Relaxed surfaces of NaAsHgS4 (I-4)

Miller indices refer to the conventional cell with roughly a = 6.1 Å, c = 9.0 Å. A slab's termination, or an adsorbate's site, needn't be the most stable one. Unless it was free, the lattice is the bulk crystal's, which may come from another functional.

A (101) slab (3 As, 3 Hg, 3 Na and 12 S atoms), relaxed in r2SCAN+rVV10 with the first 7 atoms held:
21
Lattice="6.1715 0 0 -3.0858 5.2924 0 0 0 29.2183" pbc="T T F"
S -1.976 4.997 12.424
Hg 0 3.441 13.034
S 4.769 1.55 14.11
As 3.086 5.187 14.287
S 1.976 3.361 14.703
S 1.403 0.256 15.913
Na 0 3.388 16.794
S 1.224 3.839 7.4
Hg 3.077 2.725 8.36
S 1.751 0.191 9.183
As 0.027 3.868 9.25
S -1.101 1.953 9.389
S 1.442 3.913 10.914
Na 3.17 1.559 11.669
S 4.177 1.342 17.569
Hg 3.093 5.262 18.092
S 1.643 3.114 19.171
As 3.06 1.492 19.468
S -1.158 4.9 19.677
S 4.22 1.746 21.235
Na 2.7 4.584 21.279

A (001) slab (8 As, 8 Hg, 8 Na and 32 S atoms), relaxed in r2SCAN+rVV10:
56
Lattice="8.7279 0 0 0 8.7279 0 0 0 32.0186" pbc="T T F"
S 8.666 1.761 8.181
S 4.426 2.603 8.181
S 4.219 6.191 8.338
S 0.145 6.901 8.338
Hg 6.546 6.546 8.361
As 8.722 0.129 9.463
As 4.37 4.235 9.463
Na 4.29 0.366 9.863
Na 0.074 3.998 9.863
S 6.13 4.557 10.749
S 6.962 8.534 10.749
S 1.715 0.183 10.832
S 2.649 4.181 10.832
Hg 2.182 6.546 11.504
Hg 6.546 2.182 11.803
S 8.497 6.093 12.57
S 4.594 6.999 12.57
S 4.173 1.81 12.652
S 0.191 2.554 12.652
Na 4.347 4.444 13.816
Na 0.016 8.648 13.816
As 8.712 4.372 13.859
As 4.38 8.72 13.859
S 6.157 0.205 15.101
S 6.935 4.159 15.101
S 1.769 4.573 15.088
S 2.595 8.519 15.088
Hg 2.182 2.182 16.024
Hg 6.546 6.546 15.994
S 8.522 1.793 16.918
S 4.569 2.571 16.918
S 4.155 6.133 16.931
S 0.209 6.959 16.931
As 0.008 0.016 18.159
As 4.356 4.348 18.159
Na 0.08 4.38 18.203
Na 4.284 8.711 18.203
S 1.729 0.23 19.448
S 2.635 4.133 19.448
S 6.174 4.555 19.366
S 6.918 8.537 19.366
Hg 6.546 2.182 20.216
Hg 2.182 6.546 20.515
S 8.545 6.079 21.187
S 4.547 7.013 21.187
S 4.171 1.766 21.27
S 0.193 2.598 21.27
Na 4.73 4.438 22.156
Na 8.362 8.654 22.156
As 4.493 0.006 22.556
As 8.599 4.358 22.556
Hg 2.182 2.182 23.658
S 1.827 4.509 23.681
S 2.537 8.583 23.681
S 6.125 0.062 23.838
S 6.966 4.302 23.838

A (103) slab (4 As, 4 Hg, 4 Na and 16 S atoms), relaxed in r2SCAN+rVV10 with the first 10 atoms held:
28
Lattice="6.1715 0 0 -3.0858 10.2071 0 0 0 24.9943" pbc="T T F"
S 1.403 1.328 10.72
S 1.976 4.626 11.192
As 3.086 6.421 11.726
S 1.683 7.95 12.385
Hg 3.086 10.125 12.376
S 4.195 1.573 12.609
Na 0 3.622 13.026
S -1.683 5.938 13.32
S -1.11 9.236 13.791
As 3.086 0.824 14.326
S 0.887 2.849 7.49
Na 3.112 1.621 8.232
S 2.869 6.985 8.407
S 2.126 10.202 8.46
Hg 1.904 4.758 8.578
As -0.148 1.825 9.222
S -1.887 6.969 9.871
S 4.621 3.206 10.005
Na 0.164 9.301 10.494
S 1.641 2.216 15.06
Na 3.007 7.846 15.057
S 0.962 5.948 15.255
Hg 2.99 4.573 15.439
S 4.499 0.111 15.942
S 4.883 3.609 16.587
Hg -0.071 8.658 16.713
As 0.015 5.272 17.225
S -1.525 6.976 17.438

A (112) slab (4 As, 4 Hg, 4 Na and 16 S atoms), relaxed in r2SCAN+rVV10 with the first 14 atoms held:
28
Lattice="6.1262 0 0 0 8.7279 0 0 0 25.0382" pbc="T T F"
S 2.294 6.951 10.473
S 5.732 4.157 10.571
S 1.999 1.777 10.764
S 5.154 0.207 11.14
As 3.018 0 11.503
Na 3.018 4.364 11.503
Hg 6.081 6.546 11.503
S 5.312 2.587 13.536
S 2.623 8.52 13.634
S 5.016 6.141 13.827
S 2.046 4.571 14.203
Na 6.035 0 14.565
Hg 2.972 2.182 14.565
As 6.035 4.364 14.565
S 5.271 3.07 7.194
Hg 2.891 3.33 7.8
S 1.736 5.403 7.861
S 4.65 6.519 7.972
Na 5.428 0.45 8.398
As 5.83 4.837 8.413
S 2.056 1.18 8.772
S 2.15 7.143 16.488
S 5.589 4.317 16.744
S 1.955 1.87 16.854
Na 2.691 4.513 17.039
Hg 5.706 6.763 17.06
S 4.934 0.264 17.363
As 2.729 0.05 17.899

A (123) slab (6 As, 6 Hg, 6 Na and 24 S atoms), relaxed in r2SCAN+rVV10 with the first 16 atoms held:
42
Lattice="6.1262 0 0 -3.1086 13.4453 0 0 0 26.3818" pbc="T T F"
S 0.928 4.083 11.019
Hg -0.136 12.716 11.386
S 3.321 1.81 11.749
As 2.927 10.591 11.883
S 0.79 10.472 12.284
S -2.476 12.556 12.481
Na 2.927 6.342 12.877
S 3.946 9.03 13.007
Hg -0.136 4.218 13.375
S 0.213 6.756 13.737
As 2.927 2.093 13.872
S 0.79 1.974 14.272
S 3.65 4.058 14.47
Na -0.182 11.289 14.866
S 3.946 0.531 14.995
Hg 2.881 9.165 15.363
As 3.474 0.749 7.653
S 0.614 5.415 7.797
Hg 0.545 2.985 7.901
S 1.21 0.705 8.012
S 4.046 2.597 8.69
S 0.962 12.565 9.127
Na 0.142 10.019 9.354
S 3.355 10.192 9.716
As 0.029 5.68 9.873
Hg 3.38 7.795 9.957
S 3.949 5.511 10.161
Na -0.256 1.158 10.5
S 0.652 7.608 10.596
As -0.203 6.946 15.884
S 3.743 6.867 16.105
S 3.246 11.6 16.068
S 0.49 8.965 16.39
S 3.847 1.482 16.844
Na 0.497 2.456 16.992
S 0.7 5.533 17.198
As 3.119 11.399 18.292
Hg -0.049 13.036 18.268
Na 2.191 7.813 18.363
S 1.067 11.041 18.942
S -2.415 13.419 18.974
S -1.954 9.754 19.06
